Relaxed structures from a DFT study of interstitial Hf in Si (Fd-3m)

They can include metastable forms and reference structures, such as a clean host or a free molecule. Learned potentials proposed many of the starting structures, and made any amorphous part.

A periodic cell (HfSi256, charge +2, net moment 2 μB), relaxed in DD-r2SCAN (8.5% exact exchange):
257
Lattice="-10.8755 10.8755 10.8755 10.8755 -10.8755 10.8755 10.8755 10.8755 -10.8755" pbc="T T T"
Si 9.501 6.782 -6.779
Si 8.148 8.15 -5.431
Si 9.512 4.072 -4.072
Si 6.789 6.791 -4.071
Si 9.501 9.498 -4.063
Si 6.772 12.216 -4.053
Si 12.217 6.764 -4.044
Si 10.875 2.715 -2.717
Si 8.157 5.436 -2.717
Si 13.6 5.419 -2.699
Si 5.435 8.158 -2.717
Si 10.876 8.154 -2.702
Si 2.713 10.877 -2.715
Si 8.156 10.876 -2.704
Si 5.425 13.599 -2.707
Si 9.516 1.357 -1.358
Si 6.799 4.077 -1.357
Si 4.076 6.8 -1.357
Si 9.512 6.792 -1.352
Si 1.356 9.517 -1.358
Si 6.794 9.511 -1.353
Si 4.073 12.231 -1.354
Si 1.364 14.948 -1.361
Si 12.229 4.069 -1.349
Si 2.796 2.786 -0.067
Si 5.451 0 0
Si 10.874 0 0.001
Si 8.16 2.72 0
Si 13.591 2.714 0.006
Si 5.449 5.449 -0.004
Si 10.875 5.436 0.004
Si 2.719 8.162 -0.001
Si 8.159 8.158 0.004
Si -0.001 10.876 0.001
Si 5.437 10.876 0.002
Si 2.717 13.591 0.003
Si -0.001 16.299 0
Si 17.638 1.387 1.333
Si 1.405 1.468 1.251
Si 1.376 17.658 1.346
Si 9.518 -1.359 1.36
Si 14.943 -1.359 1.36
Si 6.806 1.359 1.361
Si 12.231 1.357 1.362
Si 4.102 4.102 1.379
Si 9.516 4.078 1.362
Si 14.942 4.086 1.357
Si 1.358 6.807 1.36
Si 6.802 6.802 1.364
Si 12.231 6.799 1.361
Si -1.358 9.519 1.362
Si 4.078 9.517 1.361
Si 9.515 9.516 1.363
Si 1.358 12.232 1.36
Si 6.797 12.233 1.36
Si -1.36 14.944 1.361
Si 4.083 14.947 1.356
Si 5.453 -2.722 2.721
Si 10.875 -2.718 2.718
Hf 0.006 -0.007 2.727
Si 2.775 -0.026 2.745
Si 8.162 0 2.72
Si 13.587 -0.002 2.721
Si 18.916 0.002 2.718
Si 5.451 2.719 2.719
Si 10.875 2.718 2.719
Si 16.293 2.727 2.72
Si -0.003 2.834 2.718
Si 8.157 5.438 2.719
Si 13.588 5.441 2.72
Si 2.725 5.458 2.719
Si 0.001 8.163 2.721
Si 5.44 8.162 2.718
Si 10.873 8.157 2.72
Si -2.719 10.876 2.719
Si 2.718 10.875 2.718
Si 8.156 10.876 2.719
Si -0.001 13.588 2.72
Si 5.439 13.591 2.72
Si -2.72 16.299 2.719
Si 2.721 16.297 2.721
Si 0.025 18.975 2.745
Si 9.516 -4.077 4.075
Si 6.806 -1.359 4.079
Si 12.231 -1.361 4.08
Si 17.64 -1.383 4.103
Si 4.092 1.373 4.096
Si 9.518 1.36 4.078
Si 14.943 1.36 4.078
Si -1.469 1.468 4.125
Si 1.383 4.111 4.103
Si 6.802 4.081 4.084
Si 12.233 4.077 4.076
Si -1.36 6.807 4.078
Si 4.085 6.808 4.083
Si 9.516 6.797 4.078
Si -4.078 9.517 4.076
Si 1.36 9.519 4.08
Si 6.798 9.519 4.077
Si -1.36 12.232 4.078
Si 4.076 12.234 4.075
Si -4.082 14.948 4.084
Si 1.359 14.944 4.079
Si 1.485 -1.485 4.205
Si 10.875 -5.434 5.432
Si 16.311 -5.439 5.437
Si 8.162 -2.719 5.439
Si 13.59 -2.719 5.438
Si 5.453 -0.001 5.441
Si 10.875 0.001 5.438
Si 16.292 0 5.445
Si 2.725 2.727 5.445
Si 8.159 2.716 5.437
Si 13.589 2.72 5.439
Si 5.438 5.439 5.437
Si 10.874 5.435 5.433
Si -0.001 5.458 5.445
Si -2.721 8.162 5.439
Si 2.718 8.161 5.438
Si 8.155 8.156 5.433
Si -5.435 10.877 5.433
Si -0.002 10.875 5.438
Si 5.434 10.875 5.432
Si -2.717 13.591 5.437
Si 2.719 13.589 5.439
Si 0.001 16.297 5.441
Si 2.821 -2.822 5.542
Si 0.025 -0.026 5.495
Si -2.787 2.786 5.516
Si 6.801 -4.077 6.796
Si 12.229 -4.076 6.795
Si 9.516 -1.356 6.796
Si 14.943 -1.364 6.805
Si 4.111 -1.342 6.831
Si 1.376 1.373 6.812
Si 6.803 1.363 6.803
Si 12.233 1.359 6.798
Si -1.341 4.102 6.822
Si 4.084 4.085 6.804
Si 9.52 4.073 6.793
Si 14.95 4.076 6.796
Si -4.077 6.8 6.796
Si 1.363 6.808 6.805
Si 6.798 6.799 6.795
Si 12.238 6.79 6.787
Si -1.36 9.517 6.798
Si 4.075 9.521 6.795
Si 9.515 9.516 6.788
Si -4.074 12.231 6.793
Si 1.355 12.234 6.796
Si 6.789 12.238 6.787
Si 4.076 14.949 6.796
Si 13.599 -5.429 8.148
Si 8.151 5.426 8.146
Si 10.875 8.15 8.137
Si 5.428 8.152 8.148
Si 8.148 10.875 8.138
Si -5.427 13.599 8.146
Si 8.159 -5.435 8.155
Si 5.456 -2.725 8.176
Si 10.875 -2.713 8.154
Si 2.721 -0.001 8.173
Si 8.16 0 8.159
Si -0.001 2.719 8.171
Si 5.438 2.718 8.158
Si 10.875 2.717 8.157
Si -2.724 5.449 8.169
Si 2.717 5.439 8.159
Si 13.593 5.436 8.155
Si -5.437 8.158 8.155
Si -0.002 8.162 8.16
Si -2.718 10.876 8.157
Si 2.712 10.875 8.154
Si 5.434 13.592 8.155
Si 6.786 -6.787 9.506
Si 12.219 -6.778 9.497
Si 4.076 -4.077 9.521
Si 9.512 -4.067 9.509
Si 1.359 -1.359 9.526
Si 6.806 -1.354 9.526
Si -1.36 1.359 9.526
Si 4.083 1.363 9.523
Si 9.517 1.359 9.517
Si -4.077 4.077 9.519
Si 1.364 4.081 9.522
Si 6.798 4.076 9.518
Si -6.791 6.791 9.509
Si -1.356 6.802 9.522
Si 4.075 6.799 9.519
Si 9.534 6.772 9.492
Si -4.074 9.511 9.514
Si 1.357 9.519 9.518
Si 6.777 9.531 9.497
Si -6.773 12.216 9.492
Si 4.067 12.238 9.509
Si 8.089 8.079 10.809
Si 8.144 -8.145 10.864
Si 5.435 -5.435 10.879
Si 10.875 -5.418 10.868
Si 2.719 -2.719 10.882
Si 8.161 -2.716 10.881
Si -0.001 0 10.883
Si 5.439 0 10.88
Si -2.721 2.72 10.88
Si 2.717 2.716 10.879
Si 8.155 2.714 10.875
Si -5.437 5.436 10.877
Si -0.001 5.437 10.878
Si 5.425 5.426 10.872
Si -8.151 8.15 10.868
Si -2.716 8.158 10.879
Si 2.713 8.156 10.875
Si 5.417 10.875 10.868
Si 9.407 9.47 12.127
Si 9.488 -6.763 12.208
Si 6.789 -4.067 12.232
Si 4.076 -1.356 12.237
Si 1.358 1.36 12.238
Si 6.797 1.359 12.237
Si -1.358 4.078 12.236
Si 4.073 4.073 12.24
Si -4.072 6.792 12.232
Si 1.358 6.797 12.236
Si -6.783 9.498 12.222
Si 6.772 6.772 12.255
Si 8.148 -5.418 13.595
Si 5.434 -2.713 13.596
Si 2.718 0.001 13.595
Si -0.001 2.718 13.595
Si 5.437 2.717 13.595
Si -2.716 5.436 13.595
Si 2.713 5.434 13.594
Si 5.417 8.15 13.595
Si 6.777 -6.778 14.939
Si 4.075 -4.076 14.949
Si -4.069 4.069 14.949
Si -6.764 6.764 14.937
Si 1.36 -1.361 14.951
Si -1.358 1.357 14.951
Si 4.078 1.359 14.953
Si 1.356 4.077 14.953
Si 4.067 6.789 14.959
Si 5.428 -5.429 16.319
Si 2.718 -2.719 16.31
Si 0.001 -0.002 16.307
Si -2.715 2.714 16.311
Si 2.719 2.72 16.309
Si -5.42 5.419 16.32
Si 4.085 -1.364 17.663
Si 1.358 1.36 17.664
Si -1.363 4.086 17.662
Si 4.076 4.076 17.671
Si 2.725 0 19.013
Si 0 2.727 19.013
Si 1.383 -1.383 20.36
Si -1.387 1.387 20.358
Si -0.003 0.002 21.636

A periodic cell (HfSi256, charge +1, net moment 3 μB), relaxed in DD-r2SCAN (8.5% exact exchange):
257
Lattice="-10.8755 10.8755 10.8755 10.8755 -10.8755 10.8755 10.8755 10.8755 -10.8755" pbc="T T T"
Si 9.498 6.779 -6.78
Si 8.149 8.15 -5.431
Si 9.512 4.071 -4.072
Si 6.791 6.792 -4.073
Si 12.218 6.776 -4.056
Si 9.498 9.499 -4.059
Si 6.775 12.219 -4.056
Si 10.874 2.715 -2.716
Si 16.31 2.719 -2.72
Si 8.156 5.436 -2.717
Si 13.596 5.427 -2.708
Si 5.435 8.158 -2.717
Si 10.872 8.153 -2.705
Si 2.714 10.875 -2.716
Si 8.152 10.873 -2.705
Si 5.427 13.597 -2.708
Si 9.515 1.358 -1.357
Si 14.945 1.363 -1.365
Si 6.798 4.077 -1.357
Si 12.23 4.074 -1.354
Si 4.076 6.8 -1.357
Si 9.512 6.792 -1.351
Si 1.356 9.517 -1.358
Si 6.791 9.514 -1.352
Si 4.072 12.231 -1.354
Si 2.785 2.787 -0.067
Si 10.874 0.001 0.002
Si 16.299 0.003 -0.004
Si 8.158 2.719 0.001
Si 13.59 2.718 0.002
Si 5.447 5.449 -0.002
Si 10.874 5.436 0.004
Si 2.717 8.16 0.001
Si 8.157 8.159 0.003
Si -0.001 10.876 0.002
Si 5.434 10.876 0.004
Si 2.716 13.592 0.002
Si 0.002 16.3 -0.004
Si 1.449 1.45 1.269
Si 17.653 1.377 1.343
Si 1.375 17.654 1.343
Si 9.517 -1.358 1.36
Si 14.948 -1.358 1.361
Si 6.801 1.359 1.361
Si 12.232 1.359 1.361
Si 4.099 4.101 1.376
Si 9.515 4.077 1.363
Si 14.945 4.085 1.357
Si 1.358 6.803 1.36
Si 6.801 6.803 1.364
Si 12.231 6.799 1.36
Si -1.36 9.518 1.361
Si 4.076 9.517 1.362
Si 9.516 9.517 1.362
Si 1.358 12.234 1.36
Si 6.798 12.233 1.36
Si -1.36 14.949 1.361
Si 4.083 14.947 1.356
Si 10.874 -2.717 2.719
Si 16.299 -2.722 2.722
Hf -0.001 0 2.719
Si 2.797 0 2.719
Si 8.159 0.001 2.719
Si 13.59 0.001 2.719
Si 18.952 0 2.719
Si 5.45 2.723 2.722
Si 10.874 2.718 2.72
Si 16.299 2.723 2.716
Si -0.001 2.798 2.719
Si 8.159 5.441 2.72
Si 13.589 5.441 2.719
Si 2.722 5.452 2.722
Si -0.001 8.161 2.719
Si 5.439 8.161 2.72
Si 10.874 8.158 2.719
Si -2.719 10.876 2.719
Si 2.717 10.876 2.719
Si 8.157 10.876 2.719
Si -0.001 13.591 2.719
Si 5.439 13.591 2.719
Si -2.724 16.3 2.722
Si 2.722 16.3 2.716
Si -0.001 18.953 2.719
Si 9.515 -4.076 4.076
Si 14.945 -4.084 4.082
Si 6.801 -1.358 4.078
Si 12.232 -1.358 4.078
Si 17.653 -1.376 4.095
Si 4.096 1.376 4.096
Si 9.517 1.359 4.078
Si 14.948 1.359 4.078
Si 1.375 4.097 4.095
Si 6.804 4.084 4.082
Si 12.234 4.077 4.076
Si -1.36 6.803 4.078
Si 4.083 6.805 4.082
Si 9.517 6.799 4.079
Si -4.078 9.517 4.076
Si 1.358 9.518 4.078
Si 6.798 9.519 4.078
Si -1.36 12.234 4.078
Si 4.076 12.235 4.076
Si 1.358 14.949 4.078
Si 1.449 -1.45 4.169
Si -1.45 1.45 4.169
Si 10.874 -5.435 5.434
Si 16.31 -5.439 5.438
Si 8.158 -2.718 5.438
Si 13.591 -2.717 5.436
Si 5.45 0.003 5.442
Si 10.874 0 5.437
Si 16.299 -0.002 5.442
Si 2.724 2.726 5.444
Si 8.158 2.718 5.437
Si 13.591 2.719 5.438
Si 5.438 5.44 5.438
Si 10.875 5.436 5.434
Si 0.002 5.452 5.442
Si -2.72 8.159 5.438
Si 2.716 8.16 5.437
Si 8.156 8.157 5.436
Si -5.436 10.875 5.434
Si -0.001 10.876 5.437
Si 5.434 10.876 5.434
Si -2.718 13.592 5.437
Si 2.717 13.592 5.438
Si -0.004 16.3 5.442
Si 2.785 -2.786 5.506
Si -0.001 0 5.518
Si -2.787 2.787 5.505
Si 9.512 -6.791 6.79
Si 6.798 -4.076 6.796
Si 12.23 -4.073 6.793
Si 9.515 -1.357 6.796
Si 14.945 -1.362 6.803
Si 4.099 -1.343 6.819
Si 1.375 1.376 6.816
Si 6.803 1.363 6.803
Si 12.234 1.357 6.796
Si -1.344 4.1 6.819
Si 4.082 4.084 6.803
Si 9.519 4.074 6.793
Si 14.951 4.077 6.796
Si -4.078 6.8 6.796
Si 1.361 6.805 6.803
Si 6.798 6.799 6.796
Si 12.237 6.792 6.79
Si -1.358 9.517 6.796
Si 4.072 9.521 6.793
Si 9.516 9.517 6.793
Si -4.075 12.231 6.793
Si 1.356 12.235 6.796
Si 6.791 12.238 6.79
Si 4.076 14.952 6.796
Si 13.596 -5.427 8.147
Si 8.153 5.428 8.147
Si 5.426 8.154 8.147
Si 10.877 8.153 8.143
Si 8.152 10.879 8.143
Si -5.429 13.598 8.147
Si 8.156 -5.436 8.155
Si 5.447 -2.721 8.168
Si 10.874 -2.715 8.154
Si 2.722 0.003 8.171
Si 8.159 0.001 8.16
Si 0.002 2.723 8.171
Si 5.438 2.719 8.159
Si 10.875 2.715 8.154
Si -2.722 5.449 8.167
Si 2.717 5.44 8.159
Si 13.593 5.436 8.155
Si -5.437 8.157 8.155
Si -0.001 8.161 8.16
Si -2.716 10.876 8.155
Si 2.714 10.876 8.154
Si 9.498 -9.499 9.498
Si 6.791 -6.792 9.511
Si 12.217 -6.775 9.495
Si 4.076 -4.077 9.519
Si 9.512 -4.07 9.511
Si 1.358 -1.359 9.521
Si 6.801 -1.355 9.522
Si -1.36 1.359 9.521
Si 4.083 1.363 9.524
Si 9.517 1.359 9.518
Si -4.078 4.077 9.518
Si 1.361 4.084 9.524
Si 6.798 4.076 9.518
Si 12.237 4.071 9.511
Si -6.793 6.792 9.511
Si -1.356 6.803 9.522
Si 4.075 6.799 9.518
Si 9.531 6.776 9.495
Si -4.072 9.514 9.511
Si 1.358 9.519 9.518
Si 6.774 9.533 9.495
Si -6.777 12.219 9.495
Si 8.088 8.089 10.808
Si 8.149 -8.15 10.869
Si 5.435 -5.436 10.876
Si 10.871 -5.424 10.872
Si 2.717 -2.718 10.878
Si 8.157 -2.716 10.878
Si -0.001 0 10.88
Si 5.439 0.001 10.88
Si -2.719 2.719 10.878
Si 2.716 2.718 10.879
Si 8.156 2.717 10.876
Si -5.437 5.436 10.876
Si 0 5.441 10.88
Si 5.426 5.428 10.873
Si -8.151 8.15 10.869
Si -2.717 8.159 10.878
Si 2.715 8.158 10.876
Si -5.426 10.873 10.872
Si 9.425 9.426 12.145
Si 9.498 -6.778 12.218
Si 6.79 -4.07 12.232
Si 4.076 -1.357 12.236
Si 1.358 1.359 12.237
Si 6.797 1.359 12.238
Si -1.358 4.077 12.235
Si 4.072 4.074 12.239
Si -4.072 6.792 12.232
Si 1.358 6.799 12.238
Si -6.78 9.499 12.219
Si 6.774 6.776 12.252
Si 8.152 -5.424 13.592
Si 5.434 -2.715 13.594
Si 2.717 0 13.595
Si -0.001 2.718 13.595
Si 5.434 2.715 13.595
Si -2.716 5.436 13.594
Si 2.714 5.436 13.595
Si -5.425 8.153 13.592
Si 6.775 -6.775 14.938
Si -6.777 6.776 14.938
Si 4.072 -4.073 14.95
Si 1.358 -1.359 14.953
Si -1.36 1.359 14.952
Si 4.076 1.357 14.954
Si -4.074 4.074 14.95
Si 1.356 4.077 14.954
Si 6.79 4.071 14.957
Si 5.426 -5.427 16.316
Si 2.716 -2.717 16.311
Si -0.001 0 16.31
Si -2.718 2.718 16.311
Si 2.717 2.719 16.311
Si -5.428 5.428 16.316
Si 4.083 -1.362 17.666
Si 1.357 1.359 17.668
Si 4.075 4.077 17.671
Si 2.721 -0.002 19.019
Si -0.004 2.723 19.019
Si 1.375 -1.376 20.373
Si -0.001 0 21.672

A periodic cell (HfSi256, net moment 2 μB), relaxed in DD-r2SCAN (8.5% exact exchange):
257
Lattice="-10.8755 10.8755 10.8755 10.8755 -10.8755 10.8755 10.8755 10.8755 -10.8755" pbc="T T T"
Si 9.504 6.79 -6.787
Si 6.789 9.506 -6.787
Si 5.435 5.436 -5.436
Si 13.649 8.093 -5.374
Si 8.152 8.153 -5.434
Si 10.868 10.87 -5.394
Si 8.092 13.651 -5.374
Si 9.512 4.073 -4.074
Si 6.794 6.795 -4.076
Si 12.216 6.775 -4.055
Si 4.072 9.513 -4.074
Si 9.504 9.506 -4.071
Si 6.773 12.217 -4.055
Si 10.873 2.717 -2.716
Si 16.31 2.72 -2.721
Si 8.154 5.436 -2.717
Si 13.593 5.427 -2.708
Si 5.435 8.155 -2.717
Si 10.868 8.156 -2.709
Si 2.715 10.874 -2.716
Si 8.154 10.869 -2.709
Si 5.426 13.595 -2.708
Si 2.719 16.312 -2.721
Si 9.515 1.358 -1.358
Si 14.949 1.362 -1.362
Si 6.797 4.077 -1.357
Si 12.231 4.072 -1.352
Si 4.075 6.798 -1.357
Si 9.512 6.793 -1.354
Si 1.356 9.516 -1.358
Si 6.792 9.513 -1.354
Si 4.07 12.232 -1.352
Si 1.361 14.951 -1.362
Si 10.875 0.001 0.002
Si 16.306 0.006 0.001
Si 8.156 2.718 0.002
Si 13.592 2.716 0.003
Si 2.766 2.767 -0.048
Si 5.442 5.443 0
Si 10.873 5.436 0.003
Si 2.716 8.157 0.002
Si 8.155 8.156 0.003
Si 0 10.876 0.002
Si 5.434 10.874 0.003
Si 10.873 10.874 0.001
Si 2.715 13.593 0.003
Si 0.005 16.308 0.001
Si 1.432 1.432 1.288
Si 9.516 -1.358 1.36
Si 14.952 -1.358 1.361
Si 6.798 1.358 1.361
Si 12.234 1.357 1.362
Si 17.67 1.367 1.353
Si 4.092 4.093 1.377
Si 9.515 4.077 1.362
Si 14.949 4.081 1.357
Si 1.357 6.799 1.361
Si 6.798 6.8 1.364
Si 12.232 6.799 1.359
Si -1.359 9.517 1.36
Si 4.076 9.516 1.362
Si 9.514 9.515 1.36
Si 1.356 12.235 1.362
Si 6.797 12.233 1.359
Si -1.359 14.954 1.361
Si 4.08 14.95 1.357
Si 1.366 17.672 1.353
Si 10.875 -2.717 2.718
Si 16.303 -2.72 2.725
Hf 0.006 0.007 2.713
Si 2.823 -0.018 2.737
Si 8.158 0 2.719
Si 13.592 -0.001 2.721
Si 18.988 -0.006 2.725
Si 5.449 2.725 2.726
Si 10.875 2.717 2.718
Si 16.306 2.718 2.713
Si -0.019 2.822 2.737
Si 8.161 5.442 2.721
Si 13.591 5.439 2.717
Si 2.724 5.45 2.726
Si -0.001 8.159 2.719
Si 5.44 8.162 2.721
Si 10.875 8.159 2.719
Si -2.718 10.876 2.718
Si 2.716 10.876 2.718
Si 8.157 10.877 2.719
Si -0.003 13.593 2.721
Si 5.438 13.593 2.717
Si -2.721 16.304 2.725
Si 2.717 16.307 2.713
Si -0.008 18.989 2.725
Si 9.515 -4.076 4.075
Si 14.948 -4.083 4.082
Si 6.796 -1.358 4.077
Si 12.233 -1.36 4.079
Si 4.099 1.377 4.097
Si 9.516 1.359 4.078
Si 14.952 1.358 4.077
Si 1.376 4.099 4.096
Si 6.806 4.085 4.082
Si 12.235 4.076 4.075
Si -1.359 6.797 4.077
Si 4.084 6.806 4.082
Si 9.519 6.8 4.079
Si -4.077 9.516 4.075
Si 1.358 9.517 4.077
Si 6.799 9.52 4.079
Si -1.361 12.235 4.079
Si 4.074 12.236 4.075
Si 1.357 14.954 4.077
Si 1.482 -1.432 4.151
Si -1.434 1.483 4.152
Si 10.873 -5.434 5.433
Si 8.155 -2.717 5.436
Si 13.591 -2.72 5.439
Si 5.449 0.007 5.444
Si 10.875 0.001 5.436
Si 16.303 -0.006 5.439
Si 2.724 2.725 5.442
Si 8.159 2.718 5.438
Si 13.594 2.717 5.436
Si 0.006 5.45 5.443
Si 5.439 5.44 5.439
Si 10.877 5.433 5.432
Si -2.718 8.157 5.436
Si 2.717 8.16 5.438
Si 8.158 8.159 5.438
Si 13.592 8.157 5.435
Si -5.435 10.874 5.433
Si 0 10.876 5.436
Si 5.432 10.878 5.432
Si -2.721 13.592 5.439
Si 2.716 13.595 5.436
Si 8.155 13.593 5.435
Si -0.007 16.304 5.439
Si 6.797 -4.076 6.795
Si 12.23 -4.076 6.795
Si 9.515 -1.356 6.795
Si 4.094 -1.344 6.815
Si 1.366 1.367 6.798
Si 6.806 1.362 6.806
Si 12.235 1.358 6.796
Si -1.345 4.096 6.815
Si 4.081 4.082 6.801
Si 9.519 4.074 6.793
Si 14.952 4.077 6.796
Si -4.077 6.798 6.795
Si 1.36 6.806 6.805
Si 6.798 6.8 6.797
Si 12.236 6.789 6.788
Si -1.357 9.516 6.795
Si 4.073 9.52 6.793
Si 9.516 9.518 6.797
Si -4.077 12.231 6.795
Si 1.357 12.236 6.796
Si 6.788 12.237 6.788
Si 4.075 14.953 6.796
Si 8.156 5.43 8.149
Si 5.429 8.157 8.149
Si 10.881 8.151 8.145
Si 8.15 10.882 8.145
Si 8.155 -5.436 8.155
Si 13.593 -5.433 8.152
Si 5.444 -2.719 8.165
Si 10.873 -2.714 8.153
Si 2.717 0.006 8.163
Si 8.161 0.002 8.162
Si 0.005 2.718 8.163
Si 5.439 2.72 8.159
Si 10.877 2.717 8.156
Si -2.72 5.445 8.165
Si 2.719 5.44 8.159
Si -5.437 8.156 8.155
Si 0.001 8.162 8.161
Si -2.715 10.874 8.153
Si 2.716 10.878 8.156
Si -5.434 13.595 8.152
Si 6.793 -6.794 9.513
Si 12.217 -6.783 9.502
Si 4.075 -4.076 9.517
Si 9.512 -4.069 9.51
Si 1.357 -1.358 9.517
Si 6.8 -1.355 9.521
Si -1.359 1.358 9.517
Si 4.08 1.362 9.52
Si 9.519 1.361 9.519
Si -4.078 4.076 9.517
Si 1.361 4.081 9.52
Si 6.798 4.077 9.518
Si -6.795 6.794 9.513
Si -1.356 6.802 9.521
Si 4.076 6.799 9.518
Si 9.531 6.78 9.499
Si -4.07 9.513 9.51
Si 1.359 9.52 9.519
Si 6.779 9.532 9.499
Si -6.784 12.218 9.502
Si 8.092 8.093 10.819
Si 10.856 10.858 10.773
Si 8.151 -8.15 10.869
Si 5.435 -5.435 10.875
Si 10.868 -5.425 10.87
Si 2.716 -2.717 10.875
Si 8.155 -2.716 10.877
Si 5.438 0.003 10.878
Si -2.718 2.717 10.875
Si 2.715 2.716 10.877
Si 8.157 2.719 10.878
Si -5.436 5.436 10.875
Si 0.002 5.439 10.878
Si 5.426 5.427 10.876
Si -8.151 8.153 10.869
Si -2.717 8.156 10.877
Si 2.718 8.159 10.877
Si -5.426 10.869 10.87
Si 9.442 9.443 12.112
Si 9.496 -6.776 12.218
Si 6.788 -4.069 12.233
Si 4.074 -1.355 12.234
Si 1.356 1.357 12.235
Si 6.797 1.36 12.237
Si -1.356 4.075 12.234
Si 4.07 4.071 12.238
Si -4.07 6.789 12.233
Si 1.359 6.798 12.237
Si -6.776 9.498 12.217
Si 6.773 6.775 12.253
Si 8.15 -5.425 13.588
Si 5.432 -2.713 13.593
Si 2.716 0.001 13.594
Si 0 2.717 13.594
Si 5.434 2.716 13.596
Si -2.714 5.433 13.593
Si 2.715 5.436 13.596
Si -5.426 8.151 13.588
Si 6.779 -6.78 14.939
Si 4.073 -4.074 14.95
Si -4.075 4.074 14.95
Si -6.781 6.78 14.939
Si 1.358 -1.358 14.953
Si -1.359 1.359 14.953
Si 4.076 1.358 14.954
Si 1.356 4.077 14.954
Si 6.792 4.073 14.957
Si 5.429 -5.43 16.313
Si -0.001 0 16.312
Si 2.716 2.717 16.313
Si -5.431 5.43 16.313
Si 4.084 -1.363 17.664
Si 1.357 1.358 17.672
Si -1.364 4.085 17.664
Si 4.075 4.076 17.672
Si 2.724 -0.007 19.02
Si -0.008 2.725 19.02
Si 1.376 -1.377 20.371
Si -1.379 1.377 20.371
